Relaxed crystal structures

BaCrMoTe4 (Pmma), relaxed in r2SCAN:
{"group": "Pmma", "cell": {"a": 15.926, "b": 4.215, "c": 7.08}, "sites": [["Ba", "2e", 0.25, 0, 0.0035], ["Cr", "2a", 0, 0, 0], ["Mo", "2d", 0, 0.5, 0.5], ["Te", "4i", 0.0943, 0, 0.6656], ["Te", "4j", 0.0923, 0.5, 0.1615]]}

BaCrMoTe4 (P-1), relaxed in r2SCAN:
{"group": "P-1", "cell": {"a": 8.12, "b": 13.603, "c": 10.006, "alpha": 123.8, "beta": 78.16, "gamma": 90.02}, "sites": [["Ba", "2i", 0.2539, 0.5687, 0.4873], ["Ba", "2i", 0.2455, 0.0824, 0.5199], ["Cr", "2i", 0.3749, 0.3719, -0.0028], ["Cr", "2i", 0.8764, 0.3701, -0.0033], ["Mo", "2i", 0.1207, 0.0967, 0.0116], ["Mo", "2i", 0.623, 0.091, 0.0086], ["Te", "2i", 0.8155, 0.1323, 0.2314], ["Te", "2i", 0.317, 0.1449, 0.2296], ["Te", "2i", 0.0787, 0.3549, 0.1769], ["Te", "2i", 0.5822, 0.3522, 0.1758], ["Te", "2i", 0.3285, 0.6208, 0.1844], ["Te", "2i", 0.828, 0.6159, 0.1858], ["Te", "2i", 0.0849, 0.8777, 0.1743], ["Te", "2i", 0.5782, 0.8767, 0.1738]]}

BaMo2Te4 (P-1), relaxed in r2SCAN:
{"group": "P-1", "cell": {"a": 7.45, "b": 6.7, "c": 8.51, "alpha": 80.37, "beta": 79.7, "gamma": 89.54}, "sites": [["Ba", "2i", 0.2567, 0.6572, 0.4949], ["Mo", "2i", 0.0906, 0.1872, 0.0066], ["Mo", "2i", 0.6661, 0.1915, 0.0032], ["Te", "2i", 0.8302, 0.0003, 0.2477], ["Te", "2i", 0.3377, 0.0669, 0.2047], ["Te", "2i", 0.0808, 0.527, 0.1765], ["Te", "2i", 0.5925, 0.5641, 0.1592]]}

BaCrMoTe4 (Pnma), relaxed in r2SCAN:
{"group": "Pnma", "cell": {"a": 12.994, "b": 4.237, "c": 15.063}, "sites": [["Ba", "4c", 0.7642, 0.25, 0.6702], ["Cr", "4c", 0.42, 0.25, 0.0952], ["Mo", "4c", 0.4429, 0.25, 0.6136], ["Te", "4c", 0.2015, 0.25, 0.1463], ["Te", "4c", 0.1128, 0.25, 0.4796], ["Te", "4c", 0.5332, 0.25, 0.7887], ["Te", "4c", 0.4193, 0.25, 0.428]]}

BaCrMoTe4 (P-1), relaxed in r2SCAN:
{"group": "P-1", "cell": {"a": 7.392, "b": 7.071, "c": 33.527, "alpha": 90.11, "beta": 90.3, "gamma": 90.36}, "sites": [["Mo", "2i", 0.7511, 0.9238, 0.0085], ["Mo", "2i", 0.0601, 0.9454, 0.0545], ["Mo", "2i", 0.9447, 0.2493, 0.0151], ["Te", "2i", 0.8612, 0.6106, 0.0498], ["Te", "2i", 0.3707, 0.7588, 0.0333], ["Te", "2i", 0.7332, 0.1281, 0.0759], ["Te", "2i", 0.2636, 0.2706, 0.0615], ["Te", "2i", 0.002, 0.9264, 0.1445], ["Te", "2i", 0.4919, 0.4414, 0.1581], ["Ba", "2i", 0.4754, 0.9299, 0.151], ["Ba", "2i", -0.0074, 0.4307, 0.1483], ["Ba", "2i", -0.0093, 0.9451, 0.2587], ["Ba", "2i", 0.4901, 0.4339, 0.2597], ["Te", "2i", 0.4878, 0.9343, 0.2518], ["Te", "2i", -0.0104, 0.4426, 0.2499], ["Te", "2i", 0.2488, 0.1917, 0.3541], ["Te", "2i", 0.7468, 0.1852, 0.3531], ["Te", "2i", 0.9995, 0.6941, 0.3563], ["Te", "2i", 0.4931, 0.6793, 0.3595], ["Cr", "2i", 0.9993, 0.0255, 0.4004], ["Cr", "2i", 0.496, 0.0199, 0.4], ["Cr", "2i", 0.2368, 0.4989, 0.4033], ["Mo", "2i", 0.7645, 0.4955, 0.4026], ["Te", "2i", 0.2477, 0.8377, 0.4495], ["Te", "2i", 0.749, 0.8408, 0.4492], ["Te", "2i", 1.0005, 0.3306, 0.4548], ["Te", "2i", 0.4946, 0.3311, 0.45], ["Cr", "1b", 0, 0, 0.5], ["Cr", "1f", 0.5, 0, 0.5]]}

BaCrMoTe4 (P-1), relaxed in r2SCAN:
{"group": "P-1", "cell": {"a": 7.133, "b": 7.073, "c": 44.226, "alpha": 89.88, "beta": 94.13, "gamma": 90.67}, "sites": [["Mo", "2i", 0.7838, 0.8756, 0.0881], ["Mo", "2i", 0.2772, 0.0418, 0.0732], ["Cr", "2i", 0.1187, 0.8913, 0.1186], ["Mo", "2i", 0.9362, 0.0217, 0.039], ["Mo", "2i", 0.9833, 0.1968, 0.0946], ["Mo", "2i", 0.078, 0.7145, 0.0662], ["Te", "2i", 0.9444, 0.5649, 0.12], ["Te", "2i", 0.1327, 0.3517, 0.0423], ["Te", "2i", 0.4184, 0.7086, 0.0997], ["Te", "2i", 0.6377, 0.2081, 0.0638], ["Te", "2i", 0.8308, 0.0368, 0.1454], ["Te", "2i", 0.2578, 0.8624, 0.0177], ["Te", "2i", 0.3176, 0.1905, 0.1308], ["Te", "2i", 0.7383, 0.6891, 0.0335], ["Ba", "2i", 0.6036, 0.5745, 0.1715], ["Te", "2i", 0.3734, 0.3667, 0.2311], ["Te", "2i", 0.883, 0.3748, 0.2323], ["Te", "2i", 0.6255, 0.8776, 0.2327], ["Te", "2i", 0.1253, 0.8659, 0.2298], ["Cr", "2i", 0.6356, 0.5519, 0.2682], ["Cr", "2i", 0.149, 0.5596, 0.268], ["Cr", "2i", 0.3856, 0.0497, 0.2679], ["Cr", "2i", 0.9089, 0.0508, 0.2677], ["Te", "2i", 0.4166, 0.7387, 0.3056], ["Te", "2i", 0.9123, 0.7329, 0.3041], ["Te", "2i", 0.16, 0.2394, 0.3046], ["Te", "2i", 0.6593, 0.2287, 0.3029], ["Ba", "2i", 0.6955, -0.0066, 0.3785], ["Ba", "2i", 0.1958, 0.5037, 0.378], ["Te", "2i", 0.1973, 1.0006, 0.3831], ["Te", "2i", 0.6987, 0.4944, 0.3834], ["Ba", "2i", 0.2325, 1.0015, 0.4609], ["Ba", "2i", 0.7327, 0.4988, 0.461], ["Te", "2i", 0.7318, -0.0012, 0.4594], ["Te", "2i", 0.2319, 0.5018, 0.4591]]}

BaCrMoTe4 (P1), relaxed in r2SCAN:
{"group": "P1", "cell": {"a": 7.394, "b": 6.986, "c": 43.049, "alpha": 88.74, "beta": 91.18, "gamma": 90.46}, "sites": [["Mo", "1a", 0.747, 0.915, 0.008], ["Mo", "1a", 0.2336, 0.0901, 0.993], ["Mo", "1a", 0.0663, 0.9336, 0.0418], ["Mo", "1a", 0.9139, 0.0709, 0.9589], ["Mo", "1a", 0.9329, 0.2403, 0.014], ["Mo", "1a", 0.0472, 0.7641, 0.9869], ["Te", "1a", 0.8859, 0.5982, 0.041], ["Te", "1a", 0.0935, 0.4063, 0.9603], ["Te", "1a", 0.3734, 0.7548, 0.0204], ["Te", "1a", 0.6067, 0.2497, 0.9804], ["Te", "1a", 0.7562, 0.0821, 0.0663], ["Te", "1a", 0.2263, 0.9213, 0.9351], ["Te", "1a", 0.2566, 0.2545, 0.0502], ["Te", "1a", 0.724, 0.7493, 0.9509], ["Ba", "1a", 0.5424, 0.5785, 0.0916], ["Ba", "1a", 0.4332, 0.4362, 0.9093], ["Te", "1a", 0.2993, 0.3995, 0.1557], ["Te", "1a", 0.804, 0.4008, 0.1556], ["Te", "1a", 0.5507, 0.8959, 0.1532], ["Te", "1a", 0.0522, 0.892, 0.1519], ["Cr", "1a", 0.5563, 0.5785, 0.1914], ["Cr", "1a", 0.0567, 0.5835, 0.191], ["Cr", "1a", 0.303, 0.057, 0.1883], ["Cr", "1a", 0.8102, 0.0576, 0.188], ["Te", "1a", 0.3112, 0.7438, 0.2283], ["Te", "1a", 0.8117, 0.7445, 0.228], ["Te", "1a", 0.062, 0.2369, 0.2266], ["Te", "1a", 0.562, 0.2348, 0.2262], ["Cr", "1a", 0.3162, 0.0672, 0.2659], ["Cr", "1a", 0.8158, 0.0663, 0.2658], ["Te", "1a", 0.3206, 0.3884, 0.3034], ["Te", "1a", 0.8204, 0.3906, 0.3024], ["Te", "1a", 0.571, 0.8968, 0.3051], ["Te", "1a", 0.0688, 0.8968, 0.305], ["Cr", "1a", 0.5774, 0.5519, 0.3402], ["Cr", "1a", 0.0737, 0.5522, 0.3402], ["Cr", "1a", 0.3251, 0.0743, 0.3432], ["Cr", "1a", 0.8255, 0.0786, 0.3432], ["Te", "1a", 0.3306, 0.7312, 0.3753], ["Te", "1a", 0.8303, 0.7348, 0.3754], ["Te", "1a", 0.0821, 0.2405, 0.379], ["Te", "1a", 0.5787, 0.2399, 0.379], ["Ba", "1a", 0.826, -0.0165, 0.4538], ["Ba", "1a", 0.3254, 0.4781, 0.4538], ["Te", "1a", 0.326, -0.0214, 0.4581], ["Te", "1a", 0.8263, 0.4814, 0.4579], ["Ba", "1a", 0.3356, -0.0294, 0.5373], ["Ba", "1a", 0.835, 0.4707, 0.5373], ["Te", "1a", 0.8358, -0.0294, 0.5371], ["Te", "1a", 0.3348, 0.4708, 0.5362], ["Ba", "1a", 0.8456, 0.9585, 0.618], ["Ba", "1a", 0.3436, 0.4617, 0.6173], ["Te", "1a", 0.3461, 0.9615, 0.6198], ["Te", "1a", 0.8438, 0.4578, 0.62], ["Ba", "1a", 0.3561, 0.9578, 0.7011], ["Ba", "1a", 0.8464, 0.4507, 0.7009], ["Te", "1a", 0.8565, 0.9501, 0.7009], ["Te", "1a", 0.3552, 0.4632, 0.6965], ["Te", "1a", 0.6329, 0.2752, 0.7779], ["Te", "1a", 0.1385, 0.2547, 0.7673], ["Te", "1a", 0.8995, 0.765, 0.7771], ["Te", "1a", 0.3857, 0.7933, 0.7844], ["Mo", "1a", 0.3306, 0.4197, 0.8126], ["Mo", "1a", 0.9389, 0.3748, 0.815], ["Mo", "1a", 0.7048, 0.9689, 0.8154], ["Mo", "1a", 0.0934, 0.9995, 0.8144], ["Te", "1a", 0.6514, 0.5899, 0.843], ["Te", "1a", 0.1278, 0.6294, 0.851], ["Te", "1a", 0.4032, 0.1028, 0.8499], ["Te", "1a", 0.8987, 0.1241, 0.8623]]}

BaCrMoTe4 (P1), relaxed in r2SCAN:
{"group": "P1", "cell": {"a": 7.482, "b": 7.133, "c": 29.807, "alpha": 88.94, "beta": 93.19, "gamma": 90.1}, "sites": [["Mo", "1a", 0.752, 0.917, 0.0103], ["Mo", "1a", 0.232, 0.0827, 0.989], ["Mo", "1a", 0.0693, 0.9313, 0.0592], ["Mo", "1a", 0.909, 0.0635, 0.9393], ["Mo", "1a", 0.9317, 0.2338, 0.0183], ["Mo", "1a", 0.0403, 0.7534, 0.98], ["Te", "1a", 0.8934, 0.5979, 0.0572], ["Te", "1a", 0.1009, 0.3931, 0.9443], ["Te", "1a", 0.372, 0.7534, 0.031], ["Te", "1a", 0.6061, 0.2388, 0.9673], ["Te", "1a", 0.7686, 0.0829, 0.0938], ["Te", "1a", 0.2327, 0.8867, 0.9128], ["Te", "1a", 0.2583, 0.2464, 0.0712], ["Te", "1a", 0.7138, 0.7397, 0.93], ["Ba", "1a", 0.5644, 0.5464, 0.1313], ["Te", "1a", 0.3387, 0.3523, 0.2199], ["Te", "1a", 0.8422, 0.3548, 0.2194], ["Te", "1a", 0.5898, 0.8546, 0.2202], ["Te", "1a", 0.0912, 0.853, 0.2172], ["Cr", "1a", 0.6025, 0.5232, 0.2715], ["Cr", "1a", 0.1017, 0.5332, 0.2697], ["Cr", "1a", 0.3466, 0.0266, 0.2705], ["Cr", "1a", 0.8572, 0.0277, 0.2699], ["Te", "1a", 0.3625, 0.701, 0.3231], ["Te", "1a", 0.8658, 0.703, 0.3229], ["Te", "1a", 0.1127, 0.2129, 0.3221], ["Te", "1a", 0.6141, 0.1899, 0.3223], ["Ba", "1a", 0.6339, 0.4924, 0.4083], ["Ba", "1a", 0.1367, 0.8996, 0.4084], ["Te", "1a", 0.4105, 0.6943, 0.4949], ["Te", "1a", 0.9126, 0.6831, 0.4934], ["Te", "1a", 0.1651, 0.2041, 0.4948], ["Te", "1a", 0.6588, 0.178, 0.4956], ["Cr", "1a", 0.6709, 0.5055, 0.5465], ["Cr", "1a", 0.1763, 0.5116, 0.5479], ["Cr", "1a", 0.4168, 0.0113, 0.5481], ["Mo", "1a", 0.9332, 0.0049, 0.5494], ["Te", "1a", 0.4353, 0.3298, 0.5982], ["Te", "1a", 0.9345, 0.3327, 0.5982], ["Te", "1a", 0.6796, 0.8246, 0.5994], ["Te", "1a", 0.1914, 0.8209, 0.6025], ["Ba", "1a", -0.041, 0.0584, 0.7012], ["Ba", "1a", 0.4614, 0.5707, 0.708], ["Te", "1a", 0.4727, 0.0673, 0.7182], ["Te", "1a", -0.0373, 0.5631, 0.7187], ["Ba", "1a", 0.5028, 0.0637, 0.8306], ["Ba", "1a", -0.0232, 0.5669, 0.8322], ["Te", "1a", 0.9776, 0.0714, 0.8395], ["Te", "1a", 0.4759, 0.5521, 0.823]]}

BaCrMoTe4 (P-1), relaxed in r2SCAN:
{"group": "P-1", "cell": {"a": 7.365, "b": 6.788, "c": 34.02, "alpha": 90.44, "beta": 92.83, "gamma": 90.09}, "sites": [["Cr", "2i", 0.1241, 0.2692, 0.0031], ["Cr", "2i", 0.6272, 0.2677, 0.003], ["Te", "2i", 0.886, 0.4342, 0.0504], ["Te", "2i", 0.3869, 0.4321, 0.0496], ["Te", "2i", 0.6376, 0.9191, 0.0453], ["Te", "2i", 0.1334, 0.9196, 0.0457], ["Cr", "2i", 0.8972, 0.7693, 0.0999], ["Cr", "2i", 0.3995, 0.7592, 0.0977], ["Te", "2i", 0.9059, 0.1408, 0.1414], ["Te", "2i", 0.4047, 0.1253, 0.1337], ["Te", "2i", 0.1641, 0.6169, 0.1522], ["Te", "2i", 0.6562, 0.6288, 0.1544], ["Mo", "2i", 0.1983, 0.2271, 0.1922], ["Mo", "2i", 0.6362, 0.2301, 0.1924], ["Mo", "2i", 0.9391, 0.8619, 0.1958], ["Mo", "2i", 0.4013, 0.875, 0.1953], ["Te", "2i", 0.9297, 0.4525, 0.2324], ["Te", "2i", 0.4262, 0.4751, 0.2368], ["Te", "2i", 0.6813, 0.9595, 0.2485], ["Te", "2i", 0.1824, 0.9755, 0.2531], ["Ba", "2i", 0.4653, 0.7417, 0.3438], ["Ba", "2i", 0.9621, 0.2456, 0.3432], ["Te", "2i", 0.9649, 0.743, 0.3471], ["Te", "2i", 0.4643, 0.2424, 0.3463], ["Ba", "2i", 0.4878, 0.2476, 0.4485], ["Ba", "2i", 0.9886, 0.7481, 0.4487], ["Te", "2i", 0.9874, 0.2481, 0.447], ["Te", "2i", 0.4884, 0.7476, 0.4474]]}

BaCrMoTe4 (P-1), relaxed in r2SCAN:
{"group": "P-1", "cell": {"a": 7.07, "b": 12.571, "c": 16.853, "alpha": 76.33, "beta": 82.38, "gamma": 88.26}, "sites": [["Ba", "2i", 0.1786, 0.3008, 0.2626], ["Ba", "2i", 0.228, 0.6792, 0.9253], ["Ba", "2i", 0.3043, 0.3796, 0.8106], ["Cr", "2i", 0.14, 0.9239, 0.3023], ["Cr", "2i", 0.2289, 0.9802, 0.0608], ["Cr", "2i", 0.3102, 0.0498, 0.819], ["Mo", "2i", 0.2775, 0.0105, 0.4568], ["Mo", "2i", 0.3862, 0.0809, 0.5789], ["Mo", "2i", 0.419, 0.8615, 0.577], ["Te", "2i", 0.0123, 0.0732, 0.1732], ["Te", "2i", 0.0674, 0.9424, 0.6117], ["Te", "2i", 0.0966, 0.137, 0.9376], ["Te", "2i", 0.1775, 0.1967, 0.6914], ["Te", "2i", 0.2239, 0.5698, 0.1356], ["Te", "2i", 0.2431, 0.2352, 0.4635], ["Te", "2i", 0.2628, 0.3993, 0.0507], ["Te", "2i", 0.2901, 0.7911, 0.444], ["Te", "2i", 0.3187, 0.6533, 0.716], ["Te", "2i", 0.356, 0.8306, 0.1917], ["Te", "2i", 0.4541, 0.8999, 0.9443], ["Te", "2i", 0.4648, 0.0635, 0.2893]]}
